Relaxed structures: R-3m HgIn(01-12) on R-3m Bi(01-12)

5 cells of HgIn(01-12) on 4 of Bi(01-12), with [01-1-1] along [01-1-1]; the film is strained by −0.5% and −1.4% in the plane and +1.2% along its normal. The learned potential PET-MAD placed the film on the substrate, for up to three pairs of terminations. DFT then relaxed up to 6 Å on each side of the interface, with the rest of the substrate held and the rest of the film rigid, and the same atoms of each slab alone.

The interface (32 Bi, 25 Hg and 25 In atoms), relaxed in r2SCAN+rVV10:
82
Lattice="0 4.7916 0 -18.0948 0 0 0 0 38.4" pbc="T T F"
Bi -13.581 3.027 7.008
Bi -9.057 3.027 7.008
Bi -4.533 3.027 7.008
Bi -0.009 3.027 7.008
Bi -15.842 0.256 7.071
Bi -11.318 0.256 7.071
Bi -6.794 0.256 7.071
Bi -2.271 0.256 7.071
Bi -15.841 0.551 10.121
Bi -11.317 0.551 10.121
Bi -6.793 0.551 10.121
Bi -2.27 0.551 10.121
Bi -13.578 2.61 10.084
Bi -9.055 2.61 10.084
Bi -4.531 2.61 10.084
Bi -0.007 2.61 10.084
Bi -18.088 2.941 13.438
Bi -13.576 2.929 13.445
Bi -15.828 0.204 13.457
Bi -11.3 0.176 13.479
Bi -6.783 0.167 13.485
Bi -2.26 0.195 13.464
Bi -9.046 2.904 13.474
Bi -4.509 2.917 13.457
Bi -15.836 0.539 16.633
Bi -11.325 0.488 16.62
Bi -6.762 0.471 16.611
Bi -2.231 0.524 16.631
Bi -18.084 2.608 16.573
Bi -13.573 2.584 16.596
Bi -4.504 2.56 16.626
Bi -9.041 2.529 16.667
In -12.476 1.106 19.71
In -8.861 1.088 19.719
In -5.265 1.098 19.704
In -1.645 1.118 19.749
Hg -17.919 3.529 19.716
Hg -14.283 3.518 19.71
Hg -10.664 3.484 19.719
Hg -7.065 3.477 19.716
Hg -3.458 3.507 19.709
In -16.098 1.123 19.761
Hg -16.058 2.061 22.616
Hg -12.437 2.087 22.581
Hg -8.821 2.113 22.58
Hg -5.208 2.1 22.577
Hg -1.583 2.07 22.607
In -17.865 4.447 22.705
In -14.247 4.456 22.713
In -10.628 4.491 22.734
In -7.013 4.499 22.737
In -3.396 4.471 22.718
Hg -17.867 0.596 25.553
Hg -14.249 0.596 25.553
Hg -10.63 0.596 25.553
Hg -7.011 0.596 25.553
Hg -3.392 0.596 25.553
In -16.058 2.991 25.553
In -12.439 2.991 25.553
In -8.82 2.991 25.553
In -5.201 2.991 25.553
In -1.582 2.991 25.553
In -17.871 1.607 28.351
In -14.252 1.607 28.351
In -10.633 1.607 28.351
In -7.014 1.607 28.351
In -3.395 1.607 28.351
Hg -16.065 3.977 28.445
Hg -12.447 3.977 28.445
Hg -8.828 3.977 28.445
Hg -5.209 3.977 28.445
Hg -1.59 3.977 28.445
In -16.04 0.648 31.113
In -12.421 0.648 31.113
In -8.802 0.648 31.113
In -5.183 0.648 31.113
In -1.564 0.648 31.113
Hg -17.849 3.041 31.447
Hg -14.23 3.041 31.447
Hg -10.611 3.041 31.447
Hg -6.992 3.041 31.447
Hg -3.373 3.041 31.447

The strained slab of R-3m HgIn(01-12) alone (25 Hg and 25 In atoms), relaxed in r2SCAN+rVV10:
50
Lattice="0 4.7916 0 -18.0948 0 0 0 0 25.6" pbc="T T F"
Hg -17.96 3.057 6.9
Hg -14.342 3.056 6.901
Hg -10.724 3.058 6.903
Hg -7.104 3.059 6.901
Hg -3.485 3.058 6.903
In -16.154 0.668 7.176
In -12.534 0.668 7.178
In -8.916 0.67 7.175
In -5.296 0.67 7.177
In -1.677 0.669 7.175
Hg -16.034 2.104 9.874
Hg -12.414 2.103 9.875
Hg -8.794 2.102 9.874
Hg -5.177 2.103 9.876
Hg -1.558 2.103 9.873
In -17.842 4.466 10.007
In -14.223 4.467 10.006
In -10.6 4.466 10.007
In -6.984 4.466 10.006
In -3.364 4.466 10.006
Hg -17.863 0.686 12.797
Hg -14.244 0.686 12.797
Hg -10.625 0.686 12.797
Hg -7.006 0.686 12.797
Hg -3.387 0.686 12.797
In -16.053 3.081 12.797
In -12.434 3.081 12.797
In -8.816 3.081 12.797
In -5.197 3.081 12.797
In -1.578 3.081 12.797
In -17.866 1.697 15.595
In -14.247 1.697 15.595
In -10.628 1.697 15.595
In -7.009 1.697 15.595
In -3.39 1.697 15.595
Hg -16.061 4.067 15.689
Hg -12.442 4.067 15.689
Hg -8.823 4.067 15.689
Hg -5.204 4.067 15.689
Hg -1.585 4.067 15.689
In -16.035 0.738 18.357
In -12.416 0.738 18.357
In -8.797 0.738 18.357
In -5.178 0.738 18.357
In -1.56 0.738 18.357
Hg -17.844 3.131 18.692
Hg -14.225 3.131 18.692
Hg -10.606 3.131 18.692
Hg -6.987 3.131 18.692
Hg -3.368 3.131 18.692
